Relaxed structures: amorphous Si61K30Mg9 oxide

A learned potential made each cell by melting and quenching, and DFT then relaxed it at 0 K.

A cell of the glass, with its volume free (K12Mg4O60Si25), relaxed in r2SCAN+rVV10:
101
Lattice="11.6021 0 0 0 11.6021 0 0 0 11.6021" pbc="T T T"
O 4.646 2.751 0.078
O 3.159 4.963 0.09
O 5.74 5.217 0.125
O 6.575 7.689 0.257
O 10.447 0.5 0.385
Si 7.31 9.129 0.455
O 0.634 4.553 0.681
O 6.858 1.763 1.21
Si 10.302 8.84 1.317
O 8.669 8.916 1.262
O 6.223 10.015 1.266
O 4.592 0.479 1.379
Si 5.247 1.989 1.352
Si 2.086 4.921 1.356
K 4.044 7.716 1.624
O 10.773 7.45 1.914
Si 10.392 0.16 1.986
K 9.396 4.587 1.953
O 1.969 6.317 2.063
O 10.765 10.162 2.155
O 8.805 0.255 2.348
O 2.473 3.65 2.317
Si 5.361 10.938 2.314
Si 7.549 1.213 2.593
O 4.943 2.793 2.699
K 1.739 10.924 2.874
O 11.32 0.962 2.958
O 6.417 0.197 3.248
Mg 0.612 7.061 3.202
O 4.299 10.14 3.164
O 7.865 2.506 3.459
Si 3.665 3.504 3.459
O 4.147 5.055 3.663
O 0.67 8.686 4.258
K 0.58 2.953 4.353
O 3.8 7.609 4.432
O 9.866 3.824 4.531
O 3.256 2.682 4.737
O 0.631 5.815 4.744
Si 8.57 3.005 4.906
Si 4.115 6.128 4.878
Mg 3.908 9.431 4.927
K 9.834 11.276 4.979
O 7.472 4.181 5.386
O 5.587 6.027 5.545
K 5.692 1.464 5.667
Si 0.96 8.866 5.8
O 8.51 1.744 5.877
O 3.04 5.591 6.018
K 9.79 5.941 6.004
O 2.16 9.955 5.988
Si 1.455 5.993 6.082
Si 6.509 4.991 6.344
O 4.878 10.434 6.325
O 11.113 9.222 6.606
O 1.414 7.527 6.652
O 5.617 4.006 7.243
O 11.245 0.027 7.256
K 3.033 3.186 7.288
O 0.873 5.078 7.314
O 7.394 6.007 7.296
Mg 3.057 10.925 7.403
O 0.168 2.612 7.543
O 5.733 8.162 7.531
Si 5.409 9.786 7.714
Si 10.951 10.156 7.922
O 2.037 0.785 8.138
Si 0.486 1.128 8.125
Si 11.57 4.098 8.246
Si 6.822 7.183 8.235
O 6.88 10.387 8.195
K 8.408 1.305 8.379
O 10.077 4.593 8.417
O 5.236 1.745 8.45
O 9.452 10.268 8.555
Si 5.743 3.223 8.719
O 8.124 8.068 8.657
O 4.185 9.992 8.731
K 3.235 7.341 9.014
Si 8.046 9.639 9.052
O 0.381 9.702 9.069
O 7.189 3.442 9.357
O 11.295 0.97 9.552
O 4.566 4.134 9.551
O 6.123 6.595 9.567
O 0.762 4.025 9.69
Mg 8.83 4.249 9.915
K 3.777 0.51 10.309
O 7.69 9.818 10.618
Si 0.733 9.483 10.688
K 11.069 6.525 10.802
O 1.833 8.4 10.911
O 8.298 5.796 11.001
Si 6.789 6.273 11.046
Si 0.153 0.726 11.088
Si 0.165 3.493 11.141
O 10.183 3.467 11.11
Si 4.526 4.29 11.154
O 1.131 11.024 11.209
O 10.873 9.095 11.375
O 0.945 2.08 11.493

A cell of the glass, with its volume free (K12Mg3O59Si25), relaxed in r2SCAN+rVV10:
99
Lattice="11.7896 0 0 0 11.7896 0 0 0 11.7896" pbc="T T T"
Si 1.649 6.419 0.267
O 5.455 4.039 0.35
O 4.565 1.451 0.48
O 0.862 7.798 0.452
O 10.023 1.995 0.578
O 9.968 7.997 0.574
O 9.602 11.214 0.686
O 3.2 6.63 0.82
O 2.975 3.645 0.932
Si 4.443 2.928 0.982
O 0.908 5.206 1.066
O 0.699 2.572 1.348
K 7.553 2.723 1.271
Si 11.332 8.299 1.296
K 2.689 11.143 1.312
O 11.688 9.884 1.56
Si 1.601 3.867 1.693
K 9.637 5.579 1.657
Si 11.075 2.001 1.831
K 7.423 8.086 1.807
Si 10.49 10.866 2.063
O 11.301 0.504 2.366
Si 3.637 6.853 2.438
O 4.573 8.15 2.419
O 4.806 2.939 2.621
O 11.425 7.526 2.733
O 10.394 3.014 2.874
O 4.399 5.544 3.025
O 2.218 7.043 3.161
O 1.717 4.034 3.304
O 9.621 10.394 3.264
O 6.822 4.379 3.412
Si 5.192 4.228 3.524
O 6.338 9.666 3.623
O 3.685 10.433 3.564
K 7.508 0.024 3.713
Si 4.815 9.25 3.739
Si 0.782 7.401 3.884
O 8.161 6.552 3.964
Si 10.241 3.022 4.529
Si 7.857 5.127 4.507
O 0.35 5.994 4.608
O 9.203 4.233 4.711
Si 1.027 4.542 4.699
K 4.037 1.011 4.783
O 0.918 8.675 4.808
K 8.446 8.78 4.977
Mg 2.622 9.559 5.036
O 9.799 1.613 5.071
O 11.698 3.455 5.123
O 4.878 3.816 5.082
O 4.28 8.482 5.08
O 6.834 2.104 5.506
K 11.141 11.042 5.485
O 2.171 4.594 5.837
Si 6.184 3.45 6.041
O 7.087 4.844 5.967
O 2.201 11.117 6.105
Mg 8.381 1.274 6.308
O 8.251 11.105 6.257
K 5.489 7.485 7.181
Si 2.375 4.888 7.399
O 5.832 3.248 7.623
Si 2.229 11.569 7.601
Si 8 10.403 7.685
O 2.922 1.276 7.766
O 3.96 4.949 7.756
O 7.764 8.857 7.786
O 1.749 6.3 7.887
O 8.694 1.813 8.156
O 1.736 3.638 8.242
O 0.713 11.744 8.269
O 7.001 11.511 8.567
Si 4.918 4.036 8.705
O 3.041 10.593 8.653
O 9.303 10.968 8.682
Si 2.536 2.394 8.9
K 8.494 4.27 8.896
Si 8.388 0.528 9.024
Si 2.276 7.036 9.257
O 3.842 7.206 9.401
O 1.563 8.517 9.396
O 3.951 2.96 9.486
O 5.881 4.838 9.692
Si 0.702 0.311 9.864
K 9.905 8.647 9.851
O 1.633 1.654 10.032
Si 2.457 9.773 9.974
K 5.005 0.147 10.16
O 11.028 0.552 10.455
O 1.704 6.084 10.481
O 8.407 0.861 10.636
O 1.383 10.851 10.647
O 3.603 9.467 11.035
Mg 4.44 7.673 11.196
Si 6.358 5.152 11.298
Si 9.78 0.66 11.465
O 7.89 4.744 11.451
O 5.984 6.668 11.654

A cell of the glass, with its volume free (K12Mg4O58Si24), relaxed in r2SCAN+rVV10:
98
Lattice="11.598 0 0 0 11.598 0 0 0 11.598" pbc="T T T"
O 8.518 11.483 0.046
Si 7.926 3.529 0.23
O 0.264 2.675 0.325
O 5.028 4.514 0.309
O 9.205 2.606 0.38
Si 2.837 10.663 0.54
K 11.383 10.036 0.698
O 6.29 0.713 0.912
Si 4.788 1.214 0.912
K 5.572 7.573 0.971
Si 10.591 2.282 1.179
O 9.398 8.059 1.167
Si 7.511 11.314 1.273
K 10.919 5.707 1.405
O 3.86 11.592 1.444
O 7.094 3.593 1.613
O 10.676 0.741 1.721
O 2.196 9.647 1.665
O 7.101 9.832 1.684
Si 5.492 3.932 1.776
O 4.714 2.464 1.988
O 2.156 5.144 2.152
K 1.967 2.331 2.43
O 8.225 0.407 2.619
O 10.521 3.147 2.609
Mg 8.579 8.976 2.641
O 5.179 4.945 2.909
Si 9.806 0.095 2.974
Si 2.462 8.902 3.04
O 1.549 7.556 3.149
O 10.075 10.146 3.135
O 4.029 8.389 3.201
Si 2.056 5.994 3.46
K 5.797 0.801 4.236
O 10.228 1.014 4.247
Si 10.307 2.64 4.167
O 8.277 8.103 4.304
O 2.11 9.878 4.277
Mg 4.469 4.254 4.528
O 0.929 5.412 4.499
O 7.778 5.494 4.482
O 3.422 6.207 4.49
Si 4.319 7.588 4.615
O 8.861 3.134 4.673
O 2.718 3.406 4.747
O 5.825 7.175 4.898
K 11.079 7.963 4.853
O 0.036 3.027 4.996
Si 7.443 6.989 5.036
O 6.17 3.411 5.181
Si 7.638 4.048 5.232
Si 1.329 4.018 5.326
Si 3.008 10.041 5.66
O 3.953 11.284 5.695
O 3.851 8.597 5.795
O 10.251 6.064 6.726
O 7.767 6.952 6.665
O 8.076 4.339 6.805
O 1.457 7.396 6.751
K 2.28 1.431 6.907
O 1.426 4.277 6.887
O 1.873 10.023 6.875
Si 8.786 5.759 7.23
Mg 0.442 5.831 7.393
Si 1.607 8.64 7.722
K 9.234 9.185 7.741
K 7.111 1.926 8.143
K 3.532 5.901 8.093
O 4.509 1.225 8.482
K 5.122 10.401 8.491
O 0.237 8.662 8.676
O 2.871 8.59 8.793
O 8.751 5.77 8.851
O 8.24 11.318 8.932
O 0.864 6.113 9.273
O 2.173 2.193 9.541
O 4.429 3.679 9.459
Si 3.763 2.088 9.565
O 6.305 5.526 9.799
Si 0.336 7.486 9.865
Si 7.841 5.956 10.145
O 10.641 0.367 10.152
Si 9.226 11.217 10.181
Si 5.598 4.197 10.425
Si 2.994 8.257 10.423
O 9.517 9.552 10.406
Mg 0.724 1.294 10.527
O 6.861 3.128 10.625
O 10.524 7.244 10.621
O 7.876 7.499 10.627
O 3.864 6.981 10.659
O 1.414 8.119 10.943
O 4.263 1.733 11.108
O 3.629 9.639 11.118
K 2.229 4.704 11.163
Si 9.283 8.168 11.19
O 8.4 5.045 11.39
O 1.725 11.532 11.474

A cell of the glass, with its volume free (K12Mg3O59Si25), relaxed in r2SCAN+rVV10:
99
Lattice="11.5754 0 0 0 11.5754 0 0 0 11.5754" pbc="T T T"
O 10.686 10.141 0.273
Si 3.071 6.084 0.395
O 4.316 5.113 0.486
O 1.57 3.472 0.577
K 0.954 8.363 0.737
K 8.78 2.751 0.815
O 3.671 7.58 0.853
Si 10.361 6.012 1.093
O 4.355 10.057 1.069
O 1.877 11.068 1.303
O 8.77 5.801 1.413
O 11.069 4.598 1.532
Si 9.751 10.243 1.526
O 6.701 0.659 1.591
O 4.079 1.023 1.648
O 1.922 5.854 1.605
O 8.104 9.892 1.583
O 5.819 3.045 1.798
Si 1.096 4.458 1.763
Si 3.372 11.128 1.848
O 9.409 0.251 2.026
Mg 5.214 4.807 2.187
Si 5.487 1.587 2.282
O 10.912 7.052 2.266
Si 7.83 11.362 2.305
Si 8.127 5.924 2.943
O 10.334 9.475 2.866
O 6.553 5.967 2.96
K 0.243 0.408 3.333
O 1.357 3.93 3.263
Si 10.194 7.948 3.427
O 3.58 10.736 3.423
O 8.668 7.387 3.521
O 3.943 4.746 3.61
K 6.075 8.693 3.561
O 8.821 4.685 3.78
O 5.458 1.253 3.878
O 7.535 11.296 3.894
O 7.654 2.397 4.198
Si 2.674 4.086 4.237
K 2.179 7.43 4.37
Si 6.859 1.036 4.713
O 2.862 2.558 4.758
O 10.946 7.821 4.834
O 1.446 9.989 4.779
Si 8.628 3.488 4.866
Si 2.936 10.47 4.907
O 9.966 2.581 5.16
O 2.308 5.029 5.541
O 3.988 9.413 5.608
O 0.635 1.524 5.843
O 3.007 0.238 5.887
Si 2.279 1.662 5.952
K 5.34 5.145 6.136
O 0.076 4.141 6.226
O 6.861 0.841 6.252
Si 11.098 2.65 6.306
O 8.114 4.097 6.281
O 9.481 6.289 6.318
Si 10.647 7.413 6.421
Si 1.192 5.203 6.695
O 0.512 6.647 6.821
O 3.719 7.069 6.817
Si 3.906 8.602 7.07
K 0.343 10.533 7.128
Si 8.573 5.348 7.301
O 2.553 2.362 7.355
O 10.347 8.586 7.413
O 10.625 2.346 7.829
K 5.121 1.289 7.897
O 5.266 8.94 7.937
O 2.687 9.357 7.928
O 7.332 6.031 7.966
K 8.556 0.47 8.228
O 1.713 4.755 8.185
O 9.709 4.77 8.377
Si 2.743 3.473 8.54
O 4.266 3.813 8.66
Si 10.03 3.328 9.08
K 5.042 6.222 9.249
K 8.565 8.184 9.319
Si 5.581 9.817 9.291
Si 2.734 10.189 9.338
O 6.979 10.488 9.328
O 4.258 10.858 9.406
O 1.467 11.106 9.539
O 8.887 2.595 9.836
O 2.115 2.702 9.836
Mg 0.523 5.703 9.927
O 11.366 3.795 10.042
O 2.247 6.165 10.607
O 5.344 8.726 10.562
O 2.775 9.161 10.628
Si 0.842 2.764 10.857
K 4.525 2.74 11.092
O 10.794 6.471 11.211
O 0.042 1.5 11.303
Mg 0.659 11.301 11.311
Si 4.079 8.883 11.568

A cell of the glass, with its volume free (K12Mg4O58Si24), relaxed in r2SCAN+rVV10:
98
Lattice="11.8039 0 0 0 11.8039 0 0 0 11.8039" pbc="T T T"
O 0.836 8.217 0.324
O 2.575 4.419 0.616
Si 8.291 8.889 0.594
Si 8.517 1.829 0.723
O 11.678 4.697 0.706
O 7.339 7.525 0.695
K 10.992 10.655 0.745
O 4.732 0.341 1.242
O 7.017 4.985 1.158
O 9.689 8.488 1.278
O 6.991 1.707 1.39
O 3.317 8.043 1.357
O 7.518 10.138 1.353
Si 1.264 4.819 1.46
Si 1.698 7.844 1.638
O 9.645 2.081 1.804
Si 7.079 6.442 1.887
K 4.63 4.255 2.034
O 1.486 6.333 2.1
Si 5.879 0.933 2.246
O 5.483 6.713 2.32
O 5.428 9.307 2.308
Si 4.506 8.035 2.486
O 1.146 8.877 2.748
O 1.18 3.96 2.881
K 10.162 4.31 2.969
O 8.149 6.429 3.057
Mg 9.345 8.026 3.11
Si 6.721 10.003 3.126
O 6.61 11.654 3.168
O 5.143 2.008 3.256
O 8.011 9.257 3.728
K 9.866 0.443 3.864
O 2.577 2.054 3.921
O 3.697 7.868 3.854
O 10.914 7.724 4.145
Si 0.244 8.83 4.127
Si 1.237 3.001 4.177
Si 4.078 2.378 4.414
O 11.626 10.327 4.519
O 11.699 2.285 4.566
O 4.152 4.04 4.627
O 5.773 9.887 4.641
Si 2.962 7.899 5.268
O 1.464 8.555 5.306
O 1.721 3.932 5.531
K 7.827 7.118 5.638
Si 3.124 4.733 5.713
O 2.845 6.326 5.651
O 4.436 1.709 5.832
Mg 1.036 10.559 6.005
Si 5.193 9.81 6.083
O 2.319 0.125 6.217
O 3.805 8.922 6.197
Si 3.729 0.556 6.771
O 4.879 11.205 6.854
K 0.374 1.889 7.065
O 6.251 8.982 7.065
O 3.76 4.487 7.182
O 4.717 6.901 7.645
O 0.127 10.768 7.709
O 8.735 5.914 7.991
O 6.203 4.861 8.239
Si 4.635 5.37 8.24
O 3.608 1.254 8.258
Si 5.645 8.081 8.265
K 1.352 5.463 8.749
K 9.699 8.609 8.669
O 2.611 10.377 8.725
Si 7.449 5.797 8.87
K 6.222 2.044 9.043
Si 1.058 10.881 8.982
O 6.808 7.329 9.081
O 4.858 9.02 9.313
O 1.258 0.633 9.496
Si 2.636 1.555 9.544
O 3.913 5.384 9.641
O 2.179 3.065 9.661
O 11.802 7.4 9.713
Si 3.447 9.568 9.859
O 2.54 8.263 10.2
O 0.524 9.985 10.252
O 7.577 5.297 10.418
Si 0.916 8.377 10.519
O 5.932 0.03 10.663
O 3.547 1.249 10.874
Mg 3.558 3.913 10.861
O 8.433 9.401 10.878
O 5.531 3.686 11.221
O 3.709 10.471 11.177
K 4.974 7.062 11.28
Mg 7.566 11.103 11.33
Si 4.554 0.064 11.445
K 10.073 6.304 11.419
O 8.913 0.621 11.535
K 11.493 2.389 11.526
O 8.228 3.131 11.517
Si 7.013 4.208 11.51
